Relaxed structures: amorphous Ge40Si18S42

A learned potential made each cell by melting and quenching, and set its density. DFT then relaxed only the atoms.

A cell of the glass (Ge32S33Si14), relaxed in r2SCAN-D3:
79
Lattice="12.8601 0 0 0 12.8601 0 0 0 12.8601" pbc="T T T"
Ge 7.366 4.356 0.045
S 11.4 3.565 0.233
Si 3.483 8.192 0.172
Ge 3.089 4.231 0.438
Si 0.604 10.407 0.408
Ge 9.781 5.233 0.712
Si 9.806 12.253 0.857
S 7.9 11.257 0.963
S 7.584 7.79 1.183
S 2.35 11.219 1.425
Ge 5.16 3.689 1.684
Ge 11.55 10.92 1.792
Si 11.259 2.334 1.939
S 9.535 1.097 2.144
S 0.376 1.31 2.12
Ge 0.446 7.091 2.098
S 4.076 8.454 2.246
Si 8.197 9.551 2.259
Ge 1.995 5.219 2.406
Ge 10.887 6.761 2.448
Si 10.43 9.112 2.805
S 4.893 1.82 2.936
S 5.605 5.372 3.226
Si 3.814 6.566 3.204
Si 1.904 10.687 3.491
Ge 0.001 12.183 3.484
S 11.242 3.444 3.742
S 6.949 9.846 3.943
Ge 0.976 8.526 4.1
Ge 0.284 2.335 4.285
Ge 2.16 3.974 4.541
Si 4.209 2.674 4.798
S 3.514 11.13 4.777
Ge 10.493 6.517 4.954
Ge 11.413 8.781 5
Ge 2.847 7.336 5.31
S 12.5 0.485 5.388
Ge 7.847 8.683 5.662
Ge 8.177 6.082 5.826
S 5.847 3.424 5.962
S 3.551 1.179 6.178
Ge 3.901 9.391 6.238
S 12.036 5.265 6.25
S 9.708 9.985 6.259
Ge 1.862 5.388 6.593
S 6.956 0.215 6.714
Si 5.448 1.646 7.124
Ge 6.181 9.605 7.222
Si 11.397 5.765 8.244
S 2.856 9.897 8.176
S 9.223 6.23 8.331
Ge 3.267 4.437 8.531
Ge 9.13 10.462 8.493
S 5.914 7.807 8.554
Ge 6.74 11.703 8.582
S 11.169 11.368 8.875
S 12.523 7.32 9.028
S 5.18 2.029 9.181
S 11.244 3.918 9.356
Ge 3.126 0.825 9.499
S 1.783 2.945 9.522
Ge 3.969 8.489 9.591
Ge 2.835 6.352 10.05
Si 9.482 4.81 10.12
Ge 8.853 8.707 10.513
S 8.128 3.402 10.855
Ge 0.495 6.249 11.026
Si 11.261 11.297 10.978
S 0.481 11.539 11.432
S 9.99 6.354 11.524
S 6.176 6.008 11.62
Ge 4.642 9.844 11.644
S 10.157 0.117 11.743
S 3.345 0.953 11.849
Ge 1.773 2.549 11.902
S 10.517 9.5 11.865
Ge 6.696 8.327 12.024
Si 3.985 6.108 12.108
Ge 1.059 8.094 12.765

A cell of the glass (Ge32S34Si15), relaxed in r2SCAN-D3:
81
Lattice="12.9671 0 0 0 12.9671 0 0 0 12.9671" pbc="T T T"
Si 1.592 0.671 0.006
Si 6.697 6.139 0.023
S 1.201 4.691 0.316
S 10.722 0.273 0.436
Si 11.233 2.313 0.614
Ge 1.486 11.31 0.804
Ge 3.798 7.736 0.983
Ge 7.42 12.651 1.013
Ge 0.623 2.636 1.198
S 10.095 7.604 1.295
S 4.856 12.675 1.27
Ge 12.301 8.109 1.421
S 5.594 9.039 1.498
Ge 8.467 10.341 1.527
S 10.214 3.579 2.016
S 7.137 5.808 2.221
Ge 10.423 11.751 2.232
Ge 12.61 10.518 2.28
Si 1.372 5.293 2.387
Si 3.253 11.559 2.442
S 7.326 1.452 2.504
Ge 5.237 4.315 2.48
Ge 3.514 6.255 2.901
S 12.682 6.526 3.033
Si 9.22 2.159 3.226
Si 4.693 9.917 3.236
S 1.184 3.357 3.283
Si 10.456 0.328 4.06
S 12.535 0.777 4.173
S 2.588 12.497 4.261
S 6.143 11.037 4.376
Ge 0.428 11.628 4.439
Ge 5.487 0.333 4.507
Si 3.807 8.061 4.45
Ge 6.97 6.312 4.671
S 6.092 4.172 4.849
S 9.426 9.638 5.035
Ge 8.299 3.375 5.065
S 1.944 8.244 5.413
S 5.586 7.705 5.691
Ge 11.24 6.77 5.9
Ge 8.982 5.581 5.993
Si 11.09 9.165 6.276
Ge 9.774 0.015 6.35
S 6.312 0.565 6.698
Si 8.106 1.709 6.785
Ge 12.912 10.761 6.838
Ge 8.598 10.77 6.89
S 12.474 5.881 7.538
Ge 1.779 9.024 7.617
S 3.707 10.378 7.633
Si 11.659 12.726 7.831
S 0.236 1.275 7.871
Ge 8.36 5.643 8.459
Ge 10.28 9.455 8.586
Ge 8.37 3.068 8.789
S 3.401 1.212 8.943
Ge 10.787 6.252 8.965
S 6.151 3.208 9.421
Si 1.465 0.56 9.481
Si 3.319 10.794 9.646
S 10.634 12.616 9.754
S 1.281 11.439 9.994
S 6.707 12.472 10.117
Ge 4.512 12.715 10.315
Ge 9.541 1.589 10.485
Ge 11.414 8.148 10.487
S 3.732 9.142 10.884
S 0.65 1.488 11.229
Si 6.335 2.912 11.504
S 10.818 3.101 11.61
Ge 7.539 0.844 11.746
S 7.43 7.746 11.857
Ge 0.367 7.511 12.102
Ge 9.592 8.335 12.191
S 9.357 10.523 12.307
S 4.412 2.924 12.417
Ge 3.904 0.753 12.459
S 7.671 4.307 12.467
S 4.655 6.171 12.49
Ge 2.189 9.157 12.546

A cell of the glass (Ge32S34Si14), relaxed in r2SCAN-D3:
80
Lattice="12.9169 0 0 0 12.9169 0 0 0 12.9169" pbc="T T T"
Si 2.938 3.647 0.546
Ge 5.399 3.662 0.461
Ge 7.726 8.012 0.601
Ge 10.731 4.66 0.777
Ge 9.083 2.859 1.057
Ge 12.639 3.135 1.1
S 0.422 8.044 1.3
Si 1.353 9.897 1.346
S 7.1 0.272 1.525
S 5.311 10.543 1.563
Si 12.148 12.406 1.848
Ge 7.162 4.17 2.023
S 4.071 7.085 2.024
S 1.534 4.04 2.108
Ge 11.208 8.627 2.117
Ge 3.573 9.231 2.096
S 10.084 11.905 2.067
Si 9.686 1.074 2.497
Ge 8.049 6.469 2.468
Ge 10.493 6.247 2.625
S 11.976 1.48 2.78
S 0.713 11.273 2.888
Si 6.751 1.043 3.442
S 5.831 2.954 3.483
Si 5.675 10.694 3.679
S 8.702 1.186 4.384
Ge 4.374 7.17 4.413
Ge 6.951 7.538 4.386
S 3.872 9.63 4.392
S 7.451 9.802 4.357
S 5.428 12.658 4.539
S 10.269 5.556 5.569
S 11.479 2.282 6.254
Ge 8.329 6.616 6.305
S 5.41 4.26 6.484
S 2.457 2.76 6.95
S 9.096 8.589 7.124
Ge 10.587 4.11 7.302
S 0.569 12.818 7.403
S 10.305 11.939 7.64
Si 11.59 0.801 7.729
S 7.563 1.368 7.674
Si 3.94 3.95 7.925
Ge 6.798 5.417 8.01
Ge 8.339 3.48 8.089
S 7.025 11.104 8.162
Ge 0.082 7.16 8.344
Ge 3.2 10.94 8.436
Si 1.768 1.363 8.462
Ge 10.657 8.137 8.635
Si 8.431 12.639 8.692
S 3.396 5.878 8.811
Ge 12.1 4.951 9.25
Ge 11.445 10.408 9.371
S 3.133 0.129 9.51
S 11.252 1.485 9.717
Ge 0.986 10.043 9.668
S 4.463 2.963 9.774
Ge 0.3 2.733 9.915
Si 6.501 10.187 10.01
S 7.148 8.072 10.143
S 4.417 9.906 10.185
Ge 9.053 3.427 10.351
S 0.392 8.062 10.527
Si 3.972 4.864 10.577
Ge 9.509 7.572 10.78
Ge 8.902 12.589 11.081
Ge 10.46 5.236 11.187
S 5.81 5.301 11.646
Si 10.724 11.125 11.598
S 7.162 11.246 11.716
Ge 8.161 1.876 11.939
S 2.332 5.033 11.908
Ge 5.633 7.723 12.116
Ge 0.551 1.703 12.164
S 1.505 11.053 12.386
Ge 5.802 1.226 12.529
Si 12.629 12.305 12.478
S 2.702 1.616 12.789
Ge 10.009 8.924 12.822

A cell of the glass (Ge32S34Si15), relaxed in r2SCAN-D3:
81
Lattice="12.9671 0 0 0 12.9671 0 0 0 12.9671" pbc="T T T"
Si 9.503 10.948 0.073
S 2.66 4.542 0.5
Ge 4.041 0.999 0.622
S 4.774 7.165 1.062
S 11.66 3.276 1.362
S 2.623 10.166 1.359
Ge 12.398 5.492 1.55
S 7.984 6.959 1.642
Si 1.765 12.133 1.659
Ge 3.715 3.097 2.016
S 9.414 11.533 2.102
Ge 11.434 10.527 2.214
Ge 10.145 6.617 2.37
Ge 6.087 6.323 2.706
S 12.927 12.223 2.741
S 6.079 10.482 2.772
Si 3.989 10.792 2.87
S 3.469 12.899 2.866
S 1.826 2.827 3.299
Ge 5.676 4.018 3.504
Ge 11.329 8.497 3.648
S 8.776 1.432 3.676
S 1.508 6.509 4.165
Ge 9.653 5.328 4.442
Ge 8.04 3.431 4.497
Ge 0.76 8.668 4.544
Si 5.717 9.732 4.782
S 3.588 10.138 4.838
Ge 5.884 7.421 4.888
Si 2.287 3.349 5.308
Si 9.692 0.855 5.486
Ge 4.489 4.191 5.641
S 11.53 2.045 5.708
Ge 8.132 6.85 5.698
Ge 9.898 8.585 5.653
S 10.719 11.906 5.66
Ge 0.883 5.219 5.925
Ge 11.358 5.384 6.283
S 7.022 10.582 6.259
Ge 4.337 6.485 6.561
S 1.177 12.67 6.608
Si 12.068 0.246 6.704
Ge 8.005 3.161 7.019
S 8.367 0.926 7.127
Ge 0.605 8.69 7.105
Ge 2.209 1.766 7.195
Si 2.053 6.786 7.366
Ge 11.295 7.644 7.475
Ge 5.611 3.42 7.724
S 3.649 10.155 7.953
Ge 7.753 6.965 8.12
Si 7.083 9.337 8.101
Ge 10.121 4.245 8.169
S 0.702 3.159 8.446
Ge 4.388 1.315 8.551
Ge 5.633 5.777 8.559
Ge 1.455 10.63 8.637
S 11.515 0.353 8.759
S 8.725 10.375 9.037
Si 11.657 2.467 9.109
Ge 9.892 6.538 9.313
Si 5.16 9.883 9.386
S 2.212 6.263 9.584
Si 4.254 6.502 10.397
S 3.538 2.43 10.492
S 5.779 11.638 10.507
Ge 1.561 3.896 10.65
Si 7.804 11.031 10.848
S 4.694 8.527 10.99
S 12.045 2.207 11.224
Ge 5.721 2.329 11.421
S 9.054 12.55 11.666
S 9.212 4.206 11.851
Ge 9.848 6.515 11.973
S 12.191 5.708 12.052
Si 11.184 3.804 12.364
S 7.972 9.59 12.413
S 6.031 4.204 12.686
Si 4.371 5.552 12.675
S 11.479 10.124 12.944
S 1.875 0.445 12.963

A cell of the glass (Ge32S33Si14), relaxed in r2SCAN-D3:
79
Lattice="12.8601 0 0 0 12.8601 0 0 0 12.8601" pbc="T T T"
Ge 10.552 10.839 0.263
Ge 0.187 3.611 0.695
Ge 6.713 4.628 0.797
Ge 12.74 9.818 0.828
Si 7.997 8.684 0.873
S 9.463 2.544 0.993
Ge 7.954 0.824 1.119
Ge 0.153 7.347 1.193
Ge 0.506 1.262 1.407
Ge 4.332 4.478 1.401
Ge 2.892 0.793 1.503
Ge 3.57 9.673 1.548
Ge 5.948 9.152 2.047
Ge 9.8 12.337 2.043
Ge 11.956 5.311 2.202
Si 8.431 3.819 2.309
S 9.422 8.603 2.42
Si 2.127 7.95 2.521
Ge 4.326 2.388 2.568
S 9.696 5.491 2.641
Si 3.367 11.713 2.794
Ge 6.496 1.398 2.999
Ge 11.739 0.574 3.129
Ge 3.624 6.082 3.14
S 5.838 7.083 3.231
Ge 9.222 10.582 3.587
S 7.614 3.024 4.132
Ge 6.805 10.31 4.104
Ge 5.373 12.312 4.055
S 0.198 5.196 4.174
S 11.035 2.316 4.415
Si 1.852 10.973 4.419
S 1.778 8.803 4.486
S 1.509 1.872 4.663
S 11.148 10.072 4.704
Ge 3.533 2.937 4.813
Si 12.456 11.799 4.752
Si 6.531 8.141 5.043
Si 12.816 3.264 5.088
S 3.507 5.163 5.199
S 8.415 7.259 5.51
S 8.331 0.08 6.018
S 3.06 11.285 6.277
Si 4.726 12.816 6.293
S 4.409 2.025 6.702
S 5.461 7.815 6.825
Ge 6.752 11.5 7.074
Ge 12.694 12.321 7.127
S 0.016 3.742 7.168
Si 7.454 7.197 7.396
Si 9.427 0.028 7.831
Ge 1.409 10.51 7.958
S 10.872 11.385 8.067
Ge 12.435 1.75 8.168
S 10.163 1.962 8.365
S 7.435 5.369 8.459
S 8.39 8.472 8.813
S 7.852 12.335 9.2
S 2.486 11.775 9.555
Si 7.856 6.791 10.005
Ge 0.545 1.956 10.601
Ge 8.401 1.066 10.836
S 2.771 2.737 11.075
S 6.15 7.22 11.202
S 0.367 9.413 11.318
S 9.28 6.166 11.441
Si 1.814 11.012 11.422
S 12.123 3.591 11.492
S 11.066 12.324 11.483
S 2.627 6.337 11.613
Ge 0.343 6.843 11.556
S 6.615 3.415 11.75
Ge 3.685 0.591 11.976
Ge 6.238 1.165 12.031
Ge 0.296 0.008 12.16
S 3.679 10.251 12.227
S 8.536 10.114 12.255
Ge 2.451 4.405 12.68
Si 7.585 6.637 12.698

A cell of the glass (Ge32S33Si14), relaxed in r2SCAN-D3:
79
Lattice="12.8601 0 0 0 12.8601 0 0 0 12.8601" pbc="T T T"
S 7.414 10.5 0.004
Si 2.965 2.068 0.059
Ge 2.07 4.266 0.163
Ge 8.244 4.57 0.188
Ge 6.855 1.462 0.432
S 7.822 6.955 0.371
Ge 3.819 5.943 0.5
Si 4.232 11.423 0.934
Ge 11.557 7.179 1.045
S 11.633 3.444 1.059
Ge 3.454 0.633 1.893
Si 0.508 4.195 2.01
S 9.823 0.905 2.323
Ge 4.063 9.374 2.286
S 5.313 1.818 2.54
S 0.423 6.307 2.524
Si 7.628 6.715 2.455
S 1.821 9.733 2.65
Ge 4.016 6.821 2.843
S 0.143 12.654 2.763
S 5.956 5.562 3.055
S 9.303 5.739 3.384
S 7.684 8.59 3.472
S 7.072 11.829 3.524
Si 11.384 0.663 3.771
Ge 1.896 0.785 3.788
Si 8.734 0.212 4.003
S 11.143 8.612 4.035
Si 0.928 2.988 4.09
Si 6.09 0.71 4.257
Si 9.319 7.617 4.484
Ge 3.056 9.84 4.574
Ge 12.357 6.773 4.804
S 11.885 2.401 4.921
S 7.722 1.84 4.968
S 10.312 12.27 5.163
S 1.756 4.398 5.486
Ge 2.844 12.151 5.519
Ge 1.47 8.234 5.771
S 4.806 0.425 5.888
S 4.924 3.997 6.393
Ge 6.619 6.893 6.424
S 8.958 7.445 6.547
S 0.031 9.823 6.771
S 5.8 9.06 7.124
Si 2.995 3.777 7.208
Ge 6.647 3.448 7.92
Ge 2.148 12.473 7.908
Ge 2.189 7.617 8.124
Ge 2.833 1.844 8.588
Ge 4.196 8.943 8.606
S 6.753 5.703 8.73
Si 0.337 9.007 8.681
Ge 12.554 12.716 8.742
Ge 8.092 12.09 8.842
Ge 2.5 5.343 9.049
Ge 3.776 11.262 9.344
S 8.502 9.897 9.54
Ge 5.121 1.974 9.575
S 11.52 8.025 9.608
Ge 4.883 5.693 10.002
Ge 5.79 12.467 9.999
Ge 0.867 1.892 10.07
S 0.41 10.698 10.199
S 5.031 7.96 10.545
S 9.101 0.033 10.868
Ge 0.797 4.357 10.859
S 9.627 4.63 11.182
Si 12.018 9.256 11.275
Si 8.901 10.844 11.356
Ge 3.013 10.805 11.75
S 1.749 0.705 11.866
S 4.985 2.533 12.006
Ge 5.785 4.924 12.207
Ge 3.28 8.158 12.2
Ge 11.547 5.106 12.257
S 10.535 10.041 12.53
Si 6.055 12.104 12.469
S 0.463 8.332 12.659
